Relaxed structures: F-43m ZnSe(110) on R-3m CdCN2(01-12)

5 cells of ZnSe(110) on 6 of CdCN2(01-12), with [1-12] along [2-1-10]; the film is strained by +4.1% and −4.7% in the plane and −0.6% along its normal. The learned potential PET-MAD placed the film on the substrate, for up to three pairs of terminations. DFT then relaxed up to 6 Å on each side of the interface, with the rest of the substrate held and the rest of the film rigid, and the same atoms of each slab alone.

The interface (42 C, 42 Cd, 84 N, 50 Se and 50 Zn atoms), relaxed in r2SCAN+rVV10:
268
Lattice="-7.0657 0 0 -3.5329 -15.8178 0 0 0 51.2" pbc="T T F"
N -8.829 -13.939 6.598
N -5.296 -13.939 6.598
N -8.829 -8.666 6.598
N -5.296 -8.666 6.598
N -5.296 -3.394 6.598
N -1.763 -3.394 6.598
C -8.829 -15.114 6.911
C -5.296 -15.114 6.911
C -8.829 -9.841 6.911
C -5.296 -9.841 6.911
C -5.296 -4.569 6.911
C -1.764 -4.569 6.911
Cd -7.062 -12.548 6.997
Cd -3.53 -12.548 6.997
Cd -7.062 -7.275 6.997
Cd -3.53 -7.275 6.997
Cd -7.062 -2.002 6.997
Cd -3.53 -2.002 6.997
N -8.83 -11.035 7.248
N -5.297 -11.035 7.248
N -5.297 -5.762 7.248
N -1.764 -5.762 7.248
N -5.297 -0.49 7.248
N -1.764 -0.49 7.248
N -7.067 -12.686 9.35
N -3.534 -12.686 9.35
N -7.067 -7.413 9.35
N -3.534 -7.413 9.35
N -7.067 -2.14 9.35
N -3.534 -2.14 9.35
Cd -8.833 -11.196 9.686
Cd -5.3 -11.196 9.686
Cd -5.3 -5.924 9.686
Cd -1.767 -5.924 9.686
Cd -5.3 -0.651 9.686
Cd -1.768 -0.651 9.686
C -7.066 -13.839 9.758
C -3.533 -13.839 9.758
C -7.066 -8.567 9.758
C -3.533 -8.567 9.758
C -7.066 -3.294 9.758
C -3.533 -3.294 9.758
N -7.065 -14.996 10.165
N -3.532 -14.996 10.165
N -7.065 -9.723 10.165
N -3.532 -9.723 10.165
N -7.065 -4.451 10.165
N -3.532 -4.451 10.165
N -8.832 -11.509 12.047
N -5.299 -11.509 12.047
N -5.299 -6.236 12.047
N -1.766 -6.236 12.047
N -5.299 -0.964 12.047
N -1.766 -0.964 12.047
Cd -7.066 -15.279 12.523
Cd -3.533 -15.279 12.523
C -8.832 -12.643 12.523
C -5.299 -12.643 12.523
Cd -7.066 -10.007 12.523
Cd -3.533 -10.007 12.523
C -5.299 -7.371 12.523
C -1.766 -7.371 12.523
Cd -7.066 -4.734 12.523
Cd -3.533 -4.734 12.523
C -5.299 -2.098 12.523
C -1.766 -2.098 12.523
N -8.832 -13.777 12.999
N -5.299 -13.777 12.999
N -8.832 -8.505 12.999
N -5.299 -8.505 12.999
N -5.299 -3.232 12.999
N -1.766 -3.232 12.999
N -7.066 -15.598 14.869
N -3.533 -15.598 14.869
N -7.066 -10.325 14.869
N -3.533 -10.325 14.869
N -7.066 -5.053 14.869
N -3.533 -5.053 14.869
Cd -8.832 -14.096 15.344
Cd -5.299 -14.096 15.344
C -7.066 -11.46 15.344
C -3.533 -11.46 15.344
Cd -8.832 -8.823 15.344
Cd -5.299 -8.823 15.344
C -7.066 -6.187 15.344
C -3.533 -6.187 15.344
Cd -5.299 -3.551 15.344
Cd -1.766 -3.551 15.344
C -7.066 -0.914 15.344
C -3.533 -0.914 15.344
N -7.066 -12.594 15.82
N -3.533 -12.594 15.82
N -7.066 -7.321 15.82
N -3.533 -7.321 15.82
N -7.066 -2.049 15.82
N -3.533 -2.049 15.82
N -8.832 -14.414 17.69
N -5.299 -14.414 17.69
N -8.832 -9.142 17.69
N -5.299 -9.142 17.69
N -5.299 -3.869 17.69
N -1.766 -3.869 17.69
C -8.832 -15.549 18.166
C -5.299 -15.549 18.166
Cd -7.066 -12.912 18.166
Cd -3.533 -12.912 18.166
C -8.832 -10.276 18.166
C -5.299 -10.276 18.166
Cd -7.066 -7.64 18.166
Cd -3.533 -7.64 18.166
C -5.299 -5.003 18.166
C -1.766 -5.003 18.166
Cd -7.066 -2.367 18.166
Cd -3.533 -2.367 18.166
N -8.832 -11.41 18.642
N -5.299 -11.41 18.642
N -5.299 -6.138 18.642
N -1.766 -6.138 18.642
N -5.299 -0.865 18.642
N -1.766 -0.865 18.642
N -7.023 -13.246 20.531
N -3.521 -13.204 20.508
N -3.552 -7.951 20.542
N -7.082 -7.914 20.515
N -7.058 -2.638 20.536
N -3.546 -2.627 20.529
C -3.53 -14.351 20.943
C -7.052 -9.077 20.904
C -3.548 -3.784 20.94
C -7.051 -14.384 20.997
Cd -8.807 -11.732 20.965
Cd -5.264 -11.712 20.973
C -3.526 -9.1 20.981
Cd -5.331 -6.423 20.996
Cd -1.791 -6.431 20.974
C -7.091 -3.789 20.972
Cd -1.775 -1.167 21.021
Cd -5.3 -1.134 20.98
N -7.024 -10.238 21.296
N -3.532 -15.493 21.389
N -3.505 -10.245 21.423
N -7.13 -4.931 21.413
N -3.545 -4.938 21.351
N -7.084 -15.516 21.472
N -8.689 -12.033 23.297
N -5.261 -11.884 23.448
N -5.337 -6.649 23.389
N -1.821 -6.56 23.38
N -1.667 -1.618 23.429
N -5.358 -1.164 23.504
N -5.343 -14.327 23.645
C -5.31 -13.113 23.571
Cd -6.991 -10.36 23.614
C -1.757 -7.782 23.594
N -5.382 -3.615 23.573
C -5.382 -2.41 23.579
Cd -3.538 -15.602 23.743
Cd -3.619 -5.131 23.677
Cd -3.461 -10.423 23.84
N -8.755 -8.979 23.768
C -5.275 -7.829 23.771
Cd -7.091 -5.157 23.824
Cd -7.069 -15.72 23.962
C -8.703 -13.061 23.952
C -1.765 -2.683 24
N -5.23 -8.984 24.15
N -1.868 -3.78 24.604
N -8.741 -14.08 24.665
Se -9.421 -10.976 26.473
Se -7.31 -7.628 26.523
Se -5.047 -4.614 26.499
Zn -2.762 -3.655 26.47
Se -3.172 -1.252 26.509
Se -4.468 -14.014 26.618
Zn -9.209 -13.435 26.578
Zn -7.387 -9.907 27.07
Zn -5.177 -6.865 27.158
Zn -1.058 -0.449 27.193
Zn -3.48 -10.249 28.5
Zn -8.428 -6.914 28.532
Se -1.562 -4.507 28.461
Zn -6.249 -3.899 28.498
Se -7.942 -14.044 28.565
Zn -5.614 -13.341 28.603
Se -5.828 -10.911 28.582
Se -6.521 -1.474 28.612
Zn -4.242 -0.623 28.581
Se -3.627 -7.822 28.651
Se -9.353 -10.91 30.544
Se -7.238 -7.719 30.544
Se -5.087 -4.585 30.547
Zn -2.754 -3.84 30.506
Se -3.006 -1.421 30.542
Se -4.397 -14.079 30.585
Zn -9.146 -13.322 30.552
Zn -7.034 -10.139 30.579
Zn -4.91 -7.001 30.584
Zn -0.685 -0.68 30.587
Se -7.929 -14.073 32.536
Zn -5.612 -13.322 32.537
Se -5.81 -10.909 32.536
Zn -3.492 -10.158 32.537
Se -3.69 -7.746 32.536
Zn -8.438 -6.995 32.537
Se -1.57 -4.582 32.536
Zn -6.318 -3.831 32.537
Se -6.516 -1.419 32.536
Zn -4.199 -0.668 32.537
Se -4.396 -14.073 34.521
Zn -9.145 -13.322 34.521
Se -9.342 -10.909 34.521
Zn -7.025 -10.158 34.521
Se -7.223 -7.746 34.521
Zn -4.905 -6.995 34.521
Se -5.103 -4.582 34.521
Zn -2.786 -3.831 34.521
Se -2.983 -1.419 34.521
Zn -0.666 -0.668 34.521
Se -7.929 -14.073 36.505
Zn -5.612 -13.322 36.506
Se -5.81 -10.909 36.505
Zn -3.492 -10.158 36.506
Se -3.69 -7.746 36.505
Zn -8.438 -6.995 36.506
Se -1.57 -4.582 36.505
Zn -6.318 -3.831 36.506
Se -6.516 -1.419 36.505
Zn -4.199 -0.668 36.506
Se -4.396 -14.073 38.49
Zn -9.145 -13.322 38.49
Se -9.342 -10.909 38.49
Zn -7.025 -10.158 38.49
Se -7.223 -7.746 38.49
Zn -4.905 -6.995 38.49
Se -5.103 -4.582 38.49
Zn -2.786 -3.831 38.49
Se -2.983 -1.419 38.49
Zn -0.666 -0.668 38.49
Zn -5.62 -13.317 40.444
Zn -3.501 -10.154 40.444
Zn -8.447 -6.99 40.444
Zn -6.327 -3.827 40.444
Zn -4.207 -0.663 40.444
Se -7.945 -14.063 40.49
Se -5.825 -10.899 40.49
Se -3.706 -7.736 40.49
Se -1.586 -4.572 40.49
Se -6.532 -1.409 40.49
Se -4.39 -14.076 42.429
Se -9.336 -10.912 42.429
Se -7.216 -7.748 42.429
Se -5.096 -4.585 42.429
Se -2.977 -1.421 42.429
Zn -9.126 -13.329 42.545
Zn -7.007 -10.166 42.545
Zn -4.887 -7.002 42.545
Zn -2.767 -3.838 42.545
Zn -0.647 -0.675 42.545
Zn -5.96 -13.103 43.928
Zn -3.84 -9.94 43.928
Zn -1.721 -6.776 43.928
Zn -6.667 -3.613 43.928
Zn -4.547 -0.449 43.928
Se -8.025 -14.012 44.594
Se -5.905 -10.849 44.594
Se -3.785 -7.685 44.594
Se -1.666 -4.522 44.594
Se -6.612 -1.358 44.594

The strained slab of F-43m ZnSe(110) alone (50 Se and 50 Zn atoms), relaxed in r2SCAN+rVV10:
100
Lattice="-7.0657 0 0 -3.5329 -15.8178 0 0 0 32" pbc="T T F"
Se -4.497 -14.011 6.919
Se -9.444 -10.849 6.919
Se -7.322 -7.685 6.92
Se -5.203 -4.521 6.919
Se -3.083 -1.357 6.92
Zn -9.502 -13.101 7.587
Zn -7.383 -9.938 7.588
Zn -5.261 -6.774 7.588
Zn -3.142 -3.61 7.589
Zn -1.022 -0.446 7.587
Zn -5.595 -13.328 8.968
Zn -3.476 -10.164 8.968
Zn -8.422 -7 8.968
Zn -6.302 -3.837 8.968
Zn -4.183 -0.674 8.969
Se -7.925 -14.076 9.085
Se -5.806 -10.912 9.084
Se -3.686 -7.748 9.085
Se -1.566 -4.583 9.085
Se -6.512 -1.42 9.085
Se -4.415 -14.063 11.023
Se -9.361 -10.9 11.022
Se -7.241 -7.735 11.022
Se -5.121 -4.571 11.023
Se -3.001 -1.409 11.023
Zn -9.154 -13.317 11.068
Zn -7.035 -10.153 11.068
Zn -4.915 -6.988 11.068
Zn -2.796 -3.825 11.068
Zn -0.676 -0.662 11.068
Se -7.929 -14.075 13.024
Zn -5.612 -13.324 13.024
Se -5.81 -10.911 13.024
Zn -3.492 -10.16 13.024
Se -3.69 -7.747 13.024
Zn -8.438 -6.997 13.024
Se -1.57 -4.584 13.024
Zn -6.319 -3.833 13.024
Se -6.516 -1.42 13.024
Zn -4.199 -0.67 13.024
Se -4.397 -14.075 15.008
Zn -9.145 -13.324 15.009
Se -9.343 -10.911 15.008
Zn -7.025 -10.16 15.009
Se -7.223 -7.747 15.008
Zn -4.905 -6.997 15.009
Se -5.103 -4.584 15.008
Zn -2.786 -3.833 15.009
Se -2.983 -1.42 15.008
Zn -0.666 -0.67 15.009
Se -7.929 -14.075 16.993
Zn -5.612 -13.324 16.993
Se -5.81 -10.911 16.993
Zn -3.492 -10.16 16.993
Se -3.69 -7.747 16.993
Zn -8.438 -6.997 16.993
Se -1.57 -4.584 16.993
Zn -6.319 -3.833 16.993
Se -6.516 -1.42 16.993
Zn -4.199 -0.67 16.993
Se -4.397 -14.075 18.977
Zn -9.145 -13.324 18.978
Se -9.343 -10.911 18.977
Zn -7.025 -10.16 18.978
Se -7.223 -7.747 18.977
Zn -4.905 -6.997 18.978
Se -5.103 -4.584 18.977
Zn -2.786 -3.833 18.978
Se -2.983 -1.42 18.977
Zn -0.666 -0.67 18.978
Zn -5.62 -13.319 20.932
Zn -3.501 -10.156 20.932
Zn -8.447 -6.992 20.932
Zn -6.327 -3.829 20.932
Zn -4.207 -0.665 20.932
Se -7.945 -14.065 20.978
Se -5.826 -10.901 20.978
Se -3.706 -7.738 20.978
Se -1.586 -4.574 20.978
Se -6.532 -1.411 20.978
Se -4.39 -14.078 22.917
Se -9.336 -10.914 22.917
Se -7.216 -7.75 22.917
Se -5.096 -4.587 22.917
Se -2.977 -1.423 22.917
Zn -9.127 -13.331 23.033
Zn -7.007 -10.167 23.033
Zn -4.887 -7.004 23.033
Zn -2.767 -3.84 23.033
Zn -0.648 -0.677 23.033
Zn -5.96 -13.105 24.416
Zn -3.84 -9.942 24.416
Zn -1.721 -6.778 24.416
Zn -6.667 -3.615 24.416
Zn -4.547 -0.451 24.416
Se -8.025 -14.014 25.081
Se -5.905 -10.851 25.081
Se -3.785 -7.687 25.081
Se -1.666 -4.524 25.081
Se -6.612 -1.36 25.081
